Relaxed crystal structures

Cd2SiO4 (Fddd), relaxed in HSE06:
{"group": "Fddd", "origin": 2, "cell": {"a": 6.049, "b": 11.808, "c": 9.883}, "sites": [["Cd", "16g", 0.125, 0.125, 0.4387], ["Si", "8a", 0.125, 0.125, 0.125], ["O", "32h", -0.0298, 0.051, 0.2283]]}

Cd2SiO4 (Fd-3m), relaxed in HSE06:
{"group": "Fd-3m", "origin": 2, "cell": {"a": 8.693}, "sites": [["Cd", "16d", 0.5, 0.5, 0.5], ["Si", "8a", 0.125, 0.125, 0.125], ["O", "32e", 0.2352, 0.2352, 0.2352]]}

Cd2SiO4 (R-3), relaxed in HSE06:
{"group": "R-3", "cell": {"a": 14.951, "c": 10.044}, "sites": [["Cd", "18f", 0.0134, 0.2059, 0.0862], ["Cd", "18f", 0.0251, 0.2168, 0.422], ["Si", "18f", 0.2092, 0.196, 0.2495], ["O", "18f", 0.1134, 0.22, 0.2508], ["O", "18f", 0.3148, 0.3085, 0.2537], ["O", "18f", 0.2037, 0.1274, 0.38], ["O", "18f", 0.2012, 0.1341, 0.1127]]}

Hg2SiO4 (Fddd), relaxed in HSE06:
{"group": "Fddd", "origin": 2, "cell": {"a": 6.495, "b": 11.133, "c": 11.677}, "sites": [["Hg", "16g", 0.125, 0.125, 0.4403], ["Si", "8a", 0.125, 0.125, 0.125], ["O", "32h", -0.0173, 0.043, 0.2098]]}

Cd2SiO4 (Pnma), relaxed in r2SCAN:
{"group": "Pnma", "cell": {"a": 11.044, "b": 6.557, "c": 5.052}, "sites": [["Cd", "4a", 0, 0, 0], ["Cd", "4c", 0.2186, 0.25, 0.4853], ["Si", "4c", 0.4016, 0.25, 0.9287], ["O", "4c", 0.0403, 0.25, 0.6994], ["O", "4c", 0.4038, 0.25, 0.2507], ["O", "8d", 0.1641, 0.55, 0.2946]]}

Cd8GeSi3O16 (C222), relaxed in HSE06:
{"group": "C222", "cell": {"a": 6.098, "b": 11.82, "c": 9.944}, "sites": [["Ge", "2a", 0, 0, 0], ["Si", "2c", 0.5, 0, 0.5], ["Si", "4k", 0.25, 0.25, 0.7499], ["Cd", "4i", 0, 0, 0.3177], ["Cd", "4j", 0, 0.5, 0.8096], ["Cd", "4k", 0.25, 0.25, 0.0631], ["Cd", "4k", 0.25, 0.25, 0.4373], ["O", "8l", 0.1626, 0.0766, 0.1131], ["O", "8l", 0.6546, 0.074, 0.602], ["O", "8l", 0.0946, 0.1771, 0.6466], ["O", "8l", 0.1004, 0.3252, 0.8536]]}

Cd11Si4O18F2 (P4mm), relaxed in HSE06:
{"group": "P4mm", "cell": {"a": 6.97, "c": 9.608}, "sites": [["Cd", "4d", 0.2562, 0.2562, 0.245], ["Cd", "4d", 0.2585, 0.2585, 0.7631], ["Cd", "1a", 0, 0, 0.5548], ["Cd", "1b", 0.5, 0.5, 0.9854], ["Cd", "1b", 0.5, 0.5, 0.4814], ["Si", "2c", 0.5, 0, 0.0186], ["Si", "2c", 0.5, 0, 0.5113], ["O", "4e", 0.3133, 0, 0.1179], ["O", "4e", 0.3134, 0, 0.6166], ["O", "4f", 0.1869, 0.5, 0.9134], ["O", "4f", 0.1881, 0.5, 0.4114], ["O", "1b", 0.5, 0.5, 0.2071], ["O", "1b", 0.5, 0.5, 0.7081], ["F", "1a", 0, 0, 0.3322], ["F", "1a", 0, 0, 0.8037]]}

Cd8SnSi3O16 (C222), relaxed in HSE06:
{"group": "C222", "cell": {"a": 6.181, "b": 11.811, "c": 10.069}, "sites": [["Sn", "2a", 0, 0, 0], ["Si", "2c", 0.5, 0, 0.5], ["Si", "4k", 0.25, 0.25, 0.7503], ["Cd", "4i", 0, 0, 0.3232], ["Cd", "4j", 0, 0.5, 0.8025], ["Cd", "4k", 0.25, 0.25, 0.0648], ["Cd", "4k", 0.25, 0.25, 0.4396], ["O", "8l", 0.1734, 0.0813, 0.1283], ["O", "8l", 0.6545, 0.0741, 0.5993], ["O", "8l", 0.093, 0.1792, 0.6474], ["O", "8l", 0.1122, 0.3287, 0.8547]]}

LiInSiO4 (Pnma), relaxed in r2SCAN:
{"group": "Pnma", "cell": {"a": 10.493, "b": 6.073, "c": 4.846}, "sites": [["Li", "4a", 0, 0, 0], ["In", "4c", 0.2246, 0.25, 0.4768], ["Si", "4c", 0.4119, 0.25, 0.9219], ["O", "4c", 0.0544, 0.25, 0.7079], ["O", "4c", 0.4031, 0.25, 0.2531], ["O", "8d", 0.1626, 0.5414, 0.2703]]}

Cd8SnSi3O16 (C222), relaxed in HSE06:
{"group": "C222", "cell": {"a": 11.794, "b": 10.068, "c": 6.204}, "sites": [["Sn", "2a", 0, 0, 0], ["Si", "2c", 0.5, 0, 0.5], ["Si", "4k", 0.25, 0.25, 0.7637], ["Cd", "4g", 0, 0.3211, 0], ["Cd", "4h", 0, 0.8048, 0.5], ["Cd", "8l", 0.2528, 0.0623, 0.2562], ["O", "8l", 0.0816, 0.1264, 0.1776], ["O", "8l", 0.5742, 0.1004, 0.6513], ["O", "8l", 0.1742, 0.1474, 0.6167], ["O", "8l", 0.1762, 0.3546, 0.9113]]}
